Relaxed structures from a DFT study of one He atom in amorphous Ta2O5

They can include metastable forms, forms that only their symmetry keeps from distorting, and reference structures, such as a clean host or a free molecule. Many lattices were held, and may come from another functional. Learned potentials proposed many of the starting structures, and made any amorphous part.

A cell of the film with one added He (1 He, 75 O and 30 Ta atoms), relaxed in r2SCAN+rVV10:
106
Lattice="10.9757 0.3254 0.1783 0.3258 10.6961 0.3065 0.1779 0.3026 11.4036" pbc="T T T"
O 1.082 4.49 0.439
Ta 8.614 6.467 0.351
O 1.528 10.554 0.372
O 10.522 2.463 0.47
O 7.216 2.18 0.592
Ta 4.291 6.014 0.771
O 10.36 6.929 1.147
O 3.377 4.555 1.388
O 2.316 7.079 1.428
O 6.604 10.245 1.375
O 7.541 7.646 1.471
Ta 0.403 0.731 1.567
O 9.349 0.727 1.642
O 4.72 1.617 1.724
O 7.946 5.143 1.748
O 1.678 2.059 1.8
Ta 5.983 8.617 1.953
Ta 1.783 3.893 2.247
O 4.062 9.076 2.155
O 5.093 6.543 2.511
Ta 2.458 8.357 2.877
O 1.536 9.963 2.883
O 11.021 4.842 2.976
O 3.348 3.127 3.405
Ta 8.674 1.021 3.493
O 6.814 1.131 3.464
Ta 5.089 2.056 3.528
O 8.712 2.994 3.504
O 6.101 3.655 3.481
Ta 7.819 4.603 3.481
O 0.739 7.436 3.519
O 10.74 1.388 3.625
O 2.119 5.149 3.803
O 6.123 8.623 3.883
O 9.081 9.815 4.239
O 9.198 5.889 4.282
Ta 11.201 6.163 4.409
O 3.358 7.718 4.377
Ta 4.961 6.598 4.59
O 1.229 2.722 4.72
O 6.829 5.912 4.714
O 5.051 10.927 4.955
Ta 2.743 3.785 5.233
Ta 0.256 1.12 5.385
O 9.128 1.058 5.433
O 4.322 2.459 5.365
O 4.134 5.178 5.418
Ta 6.087 9.343 5.712
O 2.056 0.592 5.937
O 0.978 5.12 5.94
O 10.272 7.262 6.012
O 7.901 8.272 6.027
Ta 8.384 6.34 6.143
O 5.322 7.618 6.1
Ta 9.403 9.759 6.127
O 11.239 10.138 6.104
O 8.492 4.315 6.152
Ta 3.843 0.863 6.457
O 7.377 10.58 6.459
O 10.621 2.521 6.943
O 2.86 3.162 7.103
O 4.796 9.79 7.113
O 6.948 6.23 7.438
O 5.395 1.458 7.597
Ta 0.33 6.135 7.582
O 2.309 6.561 7.572
O 8.156 2.148 7.674
Ta 9.299 3.708 7.81
O 9.405 5.877 7.792
Ta 7.068 0.704 8.06
O 9.127 10.191 8.14
O 10.922 8.266 8.226
O 3.129 0.978 8.396
O 11.141 4.521 8.507
O 4.705 4.651 8.517
He 6.175 3.016 8.826
Ta 3.444 6.053 8.915
O 0.719 10.595 8.852
Ta 3.38 2.894 8.972
O 7.803 4.305 9.034
O 5.004 7.22 9.003
O 6.675 9.621 9.05
Ta 6.524 5.603 9.153
O 3.261 9.284 9.545
O 2.445 4.453 9.569
Ta 10.302 9.49 9.588
O 9.794 2.867 9.689
O 0.668 6.116 9.699
O 1.727 2.218 9.861
Ta 5.124 9.083 9.894
Ta 2.151 10.812 9.924
O 7.175 1.204 9.965
Ta 0.315 3.924 10.294
O 7.508 6.667 10.332
O 4.627 2.578 10.382
O 9.323 8.253 10.533
O 0.917 8.659 10.605
O 3.114 6.693 10.697
O 5.045 10.707 10.9
O 9.773 10.892 10.865
O 9.724 5.172 11.002
O 5.484 5.366 11.003
Ta 8.999 1.883 11.157
Ta 1.141 6.966 11.372
Ta 5.768 1.452 11.458
O 5.352 8.137 11.581

A cell of the film with one added He (1 He, 75 O and 30 Ta atoms), relaxed in r2SCAN+rVV10:
106
Lattice="11.6248 -0.4066 0.183 -0.3969 11.5827 -0.0749 0.1841 -0.0758 10.8159" pbc="T T T"
O 0.351 11.261 0.119
O 4.262 -0.14 0.374
O 11.069 4.913 0.415
O 0.502 7.664 0.356
Ta 4.909 7.6 0.505
O 7.242 4.029 0.594
He 7.418 1.325 0.82
O 4.279 4.061 0.847
O 9.741 9.315 0.919
O 1.553 3.867 1.146
O 5.771 6.031 1.055
O 3.068 7.331 1.112
Ta 10.726 -0.364 1.212
Ta 10.285 7.623 1.271
O 3.228 1.941 1.422
O 11.197 1.508 1.537
O 9.381 3.574 1.463
Ta 11.36 3.352 1.743
O 2.2 9.93 1.687
O 9.006 6.389 2.058
Ta 1.645 8.169 2.096
O 5.224 8.529 2.108
Ta 3.462 0.059 2.19
O 5.921 2.584 2.377
Ta 7.643 3.266 2.391
O 7.233 10.844 2.422
Ta 4.158 3.274 2.724
O 11.353 7.988 2.771
O 1.495 6.329 2.962
O 9.902 10.97 2.967
O 4.472 10.843 3.058
O 8.474 1.839 3.329
O 2.008 0.411 3.386
O 7.581 8.343 3.44
Ta 6.019 9.701 3.359
O 11.458 3.74 3.516
O 7.65 4.674 3.522
O 4.166 1.595 3.74
O 4.777 4.715 3.785
Ta 8.748 0.08 3.906
O 2.474 3.426 3.857
Ta 8.038 6.603 3.879
O 1.88 8.787 4
Ta 1.432 5.049 4.267
O 6.983 10.83 4.9
Ta 2.669 1.371 5.015
O 6.519 6.428 5.031
O 9.453 6.569 5.049
O 5.472 8.962 5.082
O 2.89 5.744 5.256
O 9.83 0.513 5.373
O 0.952 2.046 5.486
Ta 4.81 5.7 5.526
O 0.17 5.485 5.606
Ta 1.255 9.549 5.562
O 2.23 11.224 5.713
O 11.276 10.342 6.068
O 8.582 9.22 6.248
O 3.896 2.045 6.409
O 11.388 7.92 6.356
Ta 6.66 9.5 6.523
Ta 11.16 0.829 6.697
O 7.029 2.34 6.743
O 5.13 4.34 6.658
Ta 10.424 6.032 6.707
O 2.382 8.75 6.794
O 9.065 4.743 6.986
O 4.471 7.006 6.961
O 10.161 2.318 7.254
Ta 10.134 9.243 7.374
O 7.091 11.038 7.502
Ta 5.316 2.571 7.613
O 4.925 9.74 7.635
Ta 8.468 3.079 7.846
O 9.526 7.352 7.844
O 6.88 7.978 7.792
O 10.091 -0.376 7.91
O 0.878 0.922 7.905
Ta 3.678 8.236 8.075
O 11.519 5.68 8.384
O 0.041 9.92 8.487
O 5.241 0.935 8.597
O 6.73 3.68 8.774
O 2.79 10.485 8.817
O 8.362 1.562 9.05
O 2.319 7.275 9.053
O 8.896 9.354 9.102
Ta 1.156 11.318 9.114
Ta 8.533 -0.278 9.188
O 4.41 3.436 9.274
Ta 7.98 7.624 9.266
O 9.469 3.862 9.421
Ta 4.732 10.849 9.47
O 1.956 4.545 9.617
O 4.916 6.217 9.627
Ta 0.973 6.125 9.682
O 2.348 1.541 9.833
O 7.61 5.746 9.789
O 4.437 8.817 9.881
O 6.533 10.797 10.048
Ta 5.81 4.727 10.265
O 9.721 6.786 10.38
Ta 2.946 3.083 10.584
O 6.895 8.166 10.65
O 9.651 0.028 10.795
Ta 9.142 4.906 10.841

A cell of the film with one added He (1 He, 75 O and 30 Ta atoms), relaxed in r2SCAN+rVV10:
106
Lattice="11.6248 -0.4066 0.183 -0.3969 11.5827 -0.0749 0.1841 -0.0758 10.8159" pbc="T T T"
O 0.328 11.262 0.109
O 4.25 -0.14 0.37
O 11.078 4.92 0.413
O 0.506 7.673 0.357
Ta 4.91 7.597 0.503
O 7.249 4.014 0.576
O 4.284 4.062 0.85
O 9.736 9.317 0.927
O 1.561 3.873 1.136
O 5.778 6.028 1.055
O 3.067 7.334 1.106
Ta 10.714 -0.361 1.222
Ta 10.289 7.626 1.273
O 3.229 1.94 1.424
O 11.207 1.508 1.53
O 9.388 3.581 1.467
Ta 11.368 3.353 1.73
O 2.201 9.935 1.69
O 9.015 6.376 2.051
Ta 1.647 8.173 2.096
O 5.219 8.513 2.116
Ta 3.473 0.058 2.192
O 5.925 2.542 2.323
Ta 7.638 3.246 2.362
O 7.257 10.798 2.424
Ta 4.173 3.262 2.724
O 11.354 7.988 2.774
O 1.504 6.337 2.964
O 9.924 10.967 2.984
O 4.487 10.838 3.051
O 8.468 1.795 3.261
O 2.019 0.414 3.39
O 7.581 8.315 3.444
Ta 6.024 9.683 3.362
O 11.484 3.744 3.499
O 7.636 4.654 3.499
O 4.178 1.59 3.744
O 4.802 4.686 3.797
Ta 8.752 0.064 3.905
O 2.484 3.427 3.853
Ta 8.042 6.577 3.875
O 1.876 8.798 4.002
Ta 1.439 5.051 4.265
He 9.497 3.356 4.948
O 6.976 10.834 4.901
Ta 2.671 1.377 5.017
O 6.533 6.404 5.039
O 9.457 6.546 5.047
O 5.484 8.947 5.088
O 2.904 5.748 5.244
O 9.818 0.542 5.374
O 0.952 2.049 5.489
Ta 4.818 5.696 5.532
O 0.174 5.486 5.604
Ta 1.252 9.557 5.564
O 2.225 11.232 5.721
O 11.267 10.352 6.069
O 8.583 9.233 6.249
O 3.907 2.045 6.405
O 11.383 7.929 6.353
Ta 6.663 9.509 6.529
Ta 11.158 0.833 6.702
O 7.042 2.349 6.748
O 5.124 4.343 6.674
Ta 10.434 6.043 6.714
O 2.381 8.751 6.789
O 9.072 4.766 7.029
O 4.475 7.007 6.961
O 10.17 2.323 7.278
Ta 10.132 9.255 7.382
O 7.09 11.042 7.519
Ta 5.326 2.571 7.612
O 4.922 9.748 7.631
O 9.529 7.366 7.847
O 6.884 7.987 7.798
O 10.089 -0.364 7.926
O 0.881 0.925 7.905
Ta 8.478 3.088 7.862
Ta 3.681 8.241 8.071
O 11.532 5.691 8.385
O 0.046 9.922 8.481
O 5.242 0.936 8.597
O 6.734 3.689 8.773
O 2.79 10.483 8.818
O 8.357 1.573 9.068
O 2.327 7.283 9.056
O 8.897 9.365 9.114
Ta 1.158 11.322 9.115
Ta 8.526 -0.266 9.211
O 4.417 3.432 9.277
Ta 7.985 7.631 9.271
O 9.483 3.862 9.435
Ta 4.732 10.851 9.472
O 1.968 4.55 9.612
O 4.919 6.217 9.627
Ta 0.985 6.129 9.684
O 2.351 1.54 9.835
O 7.616 5.751 9.794
O 4.446 8.818 9.878
O 6.526 10.808 10.067
Ta 5.812 4.726 10.264
O 9.727 6.794 10.379
Ta 2.954 3.082 10.584
O 6.897 8.169 10.656
O 9.602 0.045 10.845
Ta 9.148 4.915 10.846

A cell of the film with one added He (1 He, 75 O and 30 Ta atoms), relaxed in r2SCAN+rVV10:
106
Lattice="11.6248 -0.4066 0.183 -0.3969 11.5827 -0.0749 0.1841 -0.0758 10.8159" pbc="T T T"
O 0.333 11.241 0.118
O 3.867 11.415 0.301
O 11.084 4.889 0.428
O 0.505 7.655 0.363
Ta 4.92 7.573 0.512
O 7.259 3.993 0.59
O 4.3 4.036 0.864
O 9.728 9.299 0.93
O 5.787 6.005 1.061
O 3.076 7.314 1.119
Ta 10.717 -0.381 1.227
O 1.567 3.832 1.171
Ta 10.286 7.61 1.281
O 3.249 1.913 1.432
O 11.207 1.486 1.546
O 9.394 3.547 1.467
O 2.207 9.911 1.691
Ta 11.373 3.328 1.758
O 9.021 6.361 2.064
Ta 1.649 8.151 2.099
O 5.238 8.488 2.123
Ta 3.483 0.029 2.195
O 5.95 2.513 2.339
Ta 7.658 3.232 2.387
O 7.25 10.803 2.434
Ta 4.194 3.231 2.736
O 11.356 7.985 2.775
O 1.474 6.302 2.936
O 9.919 10.95 2.986
O 4.487 10.804 3.064
O 8.494 1.809 3.326
O 2.028 0.387 3.387
Ta 6.033 9.663 3.372
O 11.47 3.708 3.534
O 7.66 4.642 3.518
O 7.597 8.306 3.454
O 4.191 1.558 3.75
O 4.833 4.653 3.804
Ta 8.754 0.052 3.916
O 2.503 3.411 3.864
Ta 8.06 6.567 3.889
O 1.883 8.757 4.007
Ta 1.45 5.034 4.254
O 6.984 10.806 4.91
Ta 2.682 1.339 5.02
O 6.548 6.388 5.052
O 9.478 6.54 5.055
O 5.491 8.922 5.095
O 2.928 5.77 5.19
O 9.822 0.476 5.395
O 0.957 1.998 5.474
Ta 4.831 5.676 5.528
O 0.208 5.484 5.607
Ta 1.266 9.519 5.573
O 2.24 11.193 5.717
O 11.284 10.316 6.08
O 8.594 9.203 6.262
O 3.913 2.005 6.411
O 11.4 7.897 6.37
Ta 6.674 9.481 6.535
Ta 11.167 0.8 6.703
O 7.038 2.325 6.745
O 5.104 4.314 6.672
Ta 10.451 6.011 6.718
O 2.4 8.722 6.798
O 9.088 4.723 6.989
O 4.484 6.971 6.972
He 1.982 3.896 7.16
O 10.173 2.296 7.254
Ta 10.145 9.224 7.392
O 7.1 11.014 7.523
Ta 5.327 2.549 7.618
O 4.931 9.718 7.64
Ta 8.482 3.061 7.847
O 6.892 7.958 7.805
O 10.105 -0.394 7.937
O 0.894 0.904 7.905
O 9.54 7.33 7.854
Ta 3.696 8.206 8.082
O 11.54 5.647 8.393
O 0.056 9.898 8.493
O 5.253 0.914 8.604
O 6.741 3.669 8.77
O 2.798 10.474 8.826
O 8.37 1.548 9.054
O 2.326 7.264 9.062
O 8.906 9.337 9.119
Ta 1.164 11.304 9.123
Ta 8.538 -0.29 9.214
O 4.423 3.407 9.289
Ta 7.993 7.604 9.277
O 9.485 3.842 9.423
Ta 4.742 10.827 9.474
O 4.926 6.192 9.636
O 1.987 4.55 9.667
Ta 0.985 6.115 9.701
O 2.345 1.528 9.848
O 7.624 5.725 9.8
O 4.453 8.793 9.886
O 6.538 10.784 10.069
Ta 5.824 4.701 10.271
O 9.737 6.764 10.388
Ta 2.963 3.061 10.607
O 6.906 8.143 10.661
O 9.61 0.031 10.847
Ta 9.159 4.882 10.846

A cell of the film with one added He (1 He, 75 O and 30 Ta atoms), relaxed in r2SCAN+rVV10:
106
Lattice="11.6248 -0.4066 0.183 -0.3969 11.5827 -0.0749 0.1841 -0.0758 10.8159" pbc="T T T"
O 0.308 11.234 0.16
O 4.256 -0.13 0.361
O 11.078 4.914 0.416
O 0.509 7.665 0.359
Ta 4.932 7.599 0.51
O 7.262 4.022 0.578
O 4.277 4.083 0.842
O 9.717 9.314 0.939
O 1.557 3.863 1.131
O 5.791 6.025 1.054
O 3.086 7.347 1.118
Ta 10.678 -0.364 1.247
Ta 10.29 7.627 1.274
O 3.254 1.956 1.399
O 11.192 1.504 1.529
O 9.392 3.583 1.467
Ta 11.371 3.344 1.739
O 2.197 9.939 1.692
O 9.013 6.392 2.057
Ta 1.654 8.175 2.092
O 5.248 8.525 2.114
Ta 3.476 0.071 2.167
O 5.947 2.568 2.311
Ta 7.658 3.274 2.386
O 7.242 10.868 2.445
Ta 4.194 3.279 2.704
O 11.359 7.994 2.772
O 1.503 6.319 2.95
O 4.469 10.831 3.044
O 9.892 10.98 3.002
O 2.002 0.47 3.338
O 8.477 1.862 3.354
O 7.592 8.359 3.445
Ta 6.026 9.714 3.361
O 11.473 3.715 3.518
O 7.635 4.689 3.509
O 4.196 1.58 3.682
O 2.49 3.411 3.836
O 4.804 4.681 3.817
Ta 8.035 6.615 3.874
Ta 8.74 0.106 3.95
O 1.884 8.777 4.003
Ta 1.439 5.042 4.254
O 6.963 10.86 4.922
Ta 2.685 1.403 4.955
O 6.515 6.443 5.028
O 9.448 6.576 5.044
O 5.473 8.974 5.082
O 2.898 5.725 5.249
O 9.843 0.529 5.397
O 0.992 2.057 5.546
Ta 4.812 5.719 5.544
O 0.175 5.51 5.583
Ta 1.253 9.562 5.553
O 2.226 11.246 5.642
O 11.284 10.364 6.099
O 3.991 2.102 6.292
O 11.371 7.942 6.343
O 8.561 9.233 6.254
Ta 6.639 9.515 6.537
Ta 11.182 0.836 6.732
O 7.061 2.355 6.723
O 5.153 4.395 6.711
Ta 10.433 6.052 6.697
O 2.352 8.789 6.812
O 9.079 4.757 6.983
O 4.441 7.046 6.952
O 10.181 2.334 7.264
Ta 10.115 9.258 7.377
O 7.062 11.042 7.533
Ta 5.35 2.586 7.577
O 4.881 9.779 7.623
He 3.097 0.731 7.734
Ta 8.492 3.094 7.846
O 9.516 7.362 7.84
O 6.858 8.003 7.812
O 10.053 -0.374 7.91
O 0.785 0.907 8.012
Ta 3.656 8.26 8.098
O 11.527 5.693 8.373
O 0.008 9.905 8.519
O 5.241 0.946 8.575
O 6.746 3.682 8.765
O 2.756 10.382 8.928
O 8.371 1.573 9.049
O 2.322 7.271 9.068
O 8.889 9.364 9.115
Ta 8.523 -0.265 9.212
Ta 1.127 11.274 9.179
O 4.42 3.418 9.271
Ta 7.982 7.63 9.268
O 9.491 3.871 9.419
Ta 4.737 10.861 9.456
O 1.952 4.537 9.602
O 4.929 6.21 9.628
Ta 0.97 6.116 9.68
O 7.621 5.748 9.782
O 2.333 1.516 9.866
O 4.494 8.806 9.871
O 6.518 10.811 10.075
Ta 5.819 4.721 10.259
O 9.732 6.792 10.379
Ta 2.953 3.072 10.572
O 6.924 8.165 10.673
Ta 9.152 4.913 10.838
O 9.577 0.044 10.858

A cell of the film with one added He (1 He, 75 O and 30 Ta atoms), relaxed in r2SCAN+rVV10:
106
Lattice="11.3872 -0.148 0.0195 -0.149 11.5945 -0.032 0.0188 -0.0316 11.5878" pbc="T T T"
O 10.632 3.27 0.083
O 8.233 4.263 0.07
Ta 2.928 8.589 0.127
O 1.114 0.97 0.16
O 10.377 6.227 0.278
O 7.471 10.566 0.383
Ta 6.42 4.987 0.484
O 4.797 8.754 0.465
O 2.5 10.367 0.517
O 1.049 8.029 0.736
O 9.683 8.701 1.121
Ta 9.796 4.772 1.177
O 1.684 3.439 1.337
O 8.723 2.301 1.604
O 6.304 3.468 1.624
O 5.436 6.154 1.568
O 3.644 1.031 1.741
Ta 8.299 9.753 1.819
O 7.027 8.358 1.969
O 3.131 7.992 2.155
Ta 5.165 7.964 2.253
O 9.766 11.067 2.399
O 10.958 4.2 2.573
O 8.594 5.38 2.574
Ta 1.193 7.803 2.792
O 0.702 9.716 2.757
Ta 7.309 2.468 2.948
O 6.629 0.794 3.006
Ta 1.415 4.146 3.03
O 1.835 5.921 3.046
O 10.815 6.947 3.076
O 1.277 0.843 3.189
O 5.006 9.774 3.155
O 3.165 3.262 3.509
Ta 3.04 1.437 3.552
O 7.715 10.289 3.618
Ta 11.186 10.993 3.551
O 5.443 7.294 4.066
O 8.749 2.336 4.229
Ta 6.035 10.828 4.242
O 6.239 3.416 4.279
Ta 9.398 6.214 4.256
O 4.581 0.561 4.353
O 8.25 7.742 4.511
O 0.71 3.192 4.587
O 1.555 8.14 4.63
O 9.917 4.556 5.119
O 11.056 9.83 5.129
O 10.629 0.594 5.216
Ta 10.332 2.69 5.203
O 7.619 5.572 5.223
O 2.702 1.417 5.518
Ta 6.637 7.325 5.519
O 10.532 6.989 5.647
O 6.185 9.304 5.577
He 2.807 5.095 5.681
Ta 6.269 4.254 5.956
O 6.003 0.014 6.183
Ta 0.492 8.293 6.216
Ta 4.396 1.204 6.332
O 5.504 5.918 6.402
O 4.961 2.961 6.667
Ta 10.141 10.758 6.673
O 8.319 10.641 6.794
O 10.083 2.667 7.033
O 7.602 3.614 7.08
O 1.806 9.711 7.117
O 1.355 6.992 7.255
O 7.199 8.038 7.388
O 10.559 9.057 7.378
Ta 6.545 9.992 7.497
O 4.695 9.658 7.823
O 3.781 0.422 7.863
Ta 9.176 4.08 8.095
O 10.989 -0.027 8.234
O 10.933 4.891 8.236
Ta 2.963 10.228 8.421
O 2.983 5.387 8.457
O 8.291 5.764 8.567
O 6.754 0.037 8.656
Ta 1.077 5.916 8.811
O 5.512 6.912 9.081
Ta 7.507 7.33 9.379
O 8.922 3.01 9.525
O 6.882 9.369 9.482
O 0.484 2.142 9.578
O 1.994 11.424 9.683
Ta 4.248 5.79 9.756
O 0.477 7.343 9.802
O 2.897 8.927 9.805
Ta 0.215 0.254 10.046
O 9.183 7.982 10.016
O 1.402 4.743 10.352
Ta 6.43 11.172 10.426
O 11.185 9.853 10.611
O 5.268 4.445 10.686
O 4.605 11.417 10.697
O 3.052 2.326 10.799
O 9.906 0.617 10.917
O 7.225 1.305 10.97
O 7.137 6.517 11.046
O 3.304 6.652 11.047
Ta 1.262 3.03 11.061
Ta 10.72 8.095 11.151
Ta 8.915 2.147 11.295
Ta 3.087 0.55 11.584

A cell of the film with one added He (1 He, 75 O and 30 Ta atoms), relaxed in r2SCAN+rVV10:
106
Lattice="11.3872 -0.148 0.0195 -0.149 11.5945 -0.032 0.0188 -0.0316 11.5878" pbc="T T T"
O 10.635 3.271 0.083
O 8.235 4.266 0.067
Ta 2.93 8.591 0.13
O 1.117 0.97 0.161
O 10.381 6.225 0.277
O 7.473 10.564 0.381
Ta 6.422 4.989 0.481
O 4.798 8.757 0.467
O 2.501 10.369 0.52
O 1.05 8.028 0.738
O 9.684 8.699 1.12
Ta 9.798 4.772 1.177
O 1.692 3.448 1.338
O 8.729 2.31 1.603
O 6.304 3.467 1.619
O 5.439 6.155 1.568
O 3.65 1.033 1.736
Ta 8.302 9.753 1.818
O 7.029 8.358 1.97
O 3.132 7.991 2.157
Ta 5.167 7.964 2.253
O 9.768 11.068 2.397
O 10.961 4.202 2.575
O 8.595 5.381 2.573
Ta 1.195 7.804 2.795
O 0.702 9.716 2.757
Ta 7.311 2.468 2.942
O 6.644 0.788 2.993
Ta 1.416 4.147 3.036
O 1.838 5.922 3.067
O 10.816 6.947 3.076
O 1.278 0.846 3.178
O 5.009 9.777 3.154
Ta 3.044 1.433 3.546
O 3.163 3.26 3.524
Ta 11.189 10.996 3.549
O 7.721 10.286 3.619
O 5.439 7.296 4.067
O 8.75 2.336 4.225
Ta 6.041 10.83 4.238
O 4.6 0.579 4.341
O 6.243 3.414 4.276
Ta 9.396 6.216 4.256
O 8.246 7.74 4.508
O 0.71 3.193 4.591
O 1.556 8.148 4.63
O 9.914 4.558 5.122
O 11.058 9.835 5.129
O 10.631 0.598 5.214
Ta 10.33 2.692 5.202
O 7.614 5.572 5.223
O 2.695 1.373 5.507
Ta 6.634 7.325 5.519
O 10.527 6.996 5.644
O 6.188 9.305 5.575
Ta 6.261 4.253 5.953
O 6.002 0.012 6.182
Ta 0.491 8.295 6.215
Ta 4.394 1.197 6.326
O 5.497 5.917 6.399
O 4.945 2.959 6.652
Ta 10.144 10.761 6.673
O 8.321 10.645 6.793
O 10.075 2.667 7.033
O 7.59 3.614 7.082
O 1.809 9.704 7.121
O 1.348 6.981 7.242
He 1.708 3.197 7.313
O 7.199 8.039 7.387
O 10.56 9.06 7.378
Ta 6.548 9.994 7.495
O 4.698 9.659 7.823
O 3.781 0.421 7.862
Ta 9.17 4.081 8.094
O 10.994 -0.026 8.234
O 10.923 4.896 8.241
Ta 2.966 10.227 8.423
O 2.989 5.409 8.455
O 8.284 5.764 8.566
O 6.756 0.039 8.655
Ta 1.076 5.917 8.806
O 5.512 6.926 9.087
Ta 7.509 7.332 9.38
O 8.92 3.009 9.524
O 6.89 9.373 9.48
O 0.481 2.142 9.585
O 1.995 11.423 9.683
Ta 4.249 5.801 9.758
O 0.484 7.345 9.799
O 2.901 8.927 9.808
Ta 0.216 0.255 10.048
O 9.188 7.98 10.014
O 1.41 4.737 10.34
Ta 6.433 11.174 10.425
O 11.187 9.852 10.613
O 5.27 4.451 10.681
O 4.607 11.415 10.693
O 3.055 2.326 10.796
O 9.906 0.615 10.919
O 7.227 1.306 10.972
O 7.141 6.521 11.048
Ta 1.266 3.03 11.063
O 3.305 6.653 11.057
Ta 10.723 8.093 11.151
Ta 8.918 2.148 11.293
Ta 3.091 0.549 11.58

A cell of the film with one added He (1 He, 75 O and 30 Ta atoms), relaxed in r2SCAN+rVV10:
106
Lattice="11.3872 -0.148 0.0195 -0.149 11.5945 -0.032 0.0188 -0.0316 11.5878" pbc="T T T"
O 10.635 3.272 0.079
O 8.236 4.266 0.067
Ta 2.93 8.595 0.13
O 1.118 0.974 0.158
O 10.381 6.226 0.277
O 7.476 10.553 0.384
Ta 6.423 4.995 0.493
O 4.799 8.759 0.469
O 2.501 10.373 0.52
O 1.05 8.031 0.736
O 9.687 8.697 1.119
Ta 9.798 4.772 1.175
O 1.691 3.446 1.339
O 8.735 2.312 1.605
O 6.307 3.464 1.617
O 5.437 6.157 1.58
O 3.65 1.035 1.734
Ta 8.304 9.746 1.822
O 7.028 8.355 1.975
O 3.131 7.995 2.158
Ta 5.165 7.969 2.257
O 9.768 11.065 2.399
O 10.96 4.201 2.575
O 8.594 5.382 2.571
Ta 1.193 7.805 2.794
O 0.706 9.718 2.758
Ta 7.315 2.469 2.942
O 6.642 0.791 2.999
Ta 1.416 4.148 3.036
O 1.838 5.923 3.061
O 10.815 6.948 3.076
O 1.272 0.852 3.172
O 5.01 9.78 3.157
Ta 3.039 1.434 3.542
O 3.163 3.26 3.523
Ta 11.189 10.997 3.55
O 7.72 10.287 3.621
O 5.438 7.301 4.07
O 8.754 2.333 4.226
Ta 6.042 10.834 4.241
O 4.592 0.575 4.34
O 6.253 3.427 4.266
Ta 9.396 6.216 4.255
O 8.247 7.742 4.506
O 0.712 3.199 4.596
O 1.555 8.145 4.63
O 9.913 4.558 5.12
O 11.059 9.834 5.129
O 10.635 0.598 5.215
Ta 10.331 2.692 5.203
O 7.617 5.575 5.228
O 2.684 1.37 5.505
Ta 6.635 7.328 5.52
O 10.527 6.995 5.645
O 6.189 9.307 5.577
Ta 6.258 4.257 5.948
O 5.999 0.016 6.183
Ta 0.492 8.293 6.216
Ta 4.385 1.197 6.319
O 5.496 5.921 6.397
O 4.931 2.964 6.619
Ta 10.144 10.76 6.672
O 8.321 10.642 6.788
O 10.066 2.664 7.032
O 7.578 3.615 7.086
O 1.811 9.704 7.12
O 1.349 6.979 7.244
O 7.199 8.037 7.388
O 10.562 9.06 7.378
Ta 6.55 9.991 7.497
O 4.7 9.661 7.824
O 3.782 0.424 7.862
Ta 9.162 4.077 8.094
O 10.991 -0.024 8.233
O 10.921 4.885 8.242
Ta 2.967 10.23 8.421
O 2.982 5.388 8.456
O 8.284 5.762 8.569
O 6.772 0.029 8.662
Ta 1.071 5.911 8.805
He 5.583 2.421 9.147
O 5.511 6.913 9.086
Ta 7.507 7.329 9.383
O 8.908 3.004 9.523
O 6.882 9.362 9.485
O 0.49 2.144 9.578
O 1.997 11.425 9.682
Ta 4.241 5.797 9.759
O 0.48 7.342 9.796
O 2.902 8.932 9.808
Ta 0.218 0.257 10.045
O 9.187 7.979 10.013
O 1.406 4.743 10.35
Ta 6.435 11.162 10.43
O 11.188 9.853 10.609
O 5.259 4.465 10.705
O 4.609 11.417 10.691
O 3.056 2.33 10.797
O 9.911 0.62 10.918
O 7.233 1.291 10.985
Ta 1.266 3.032 11.062
O 7.141 6.523 11.053
O 3.299 6.66 11.05
Ta 10.724 8.094 11.148
Ta 8.917 2.148 11.295
Ta 3.092 0.552 11.577
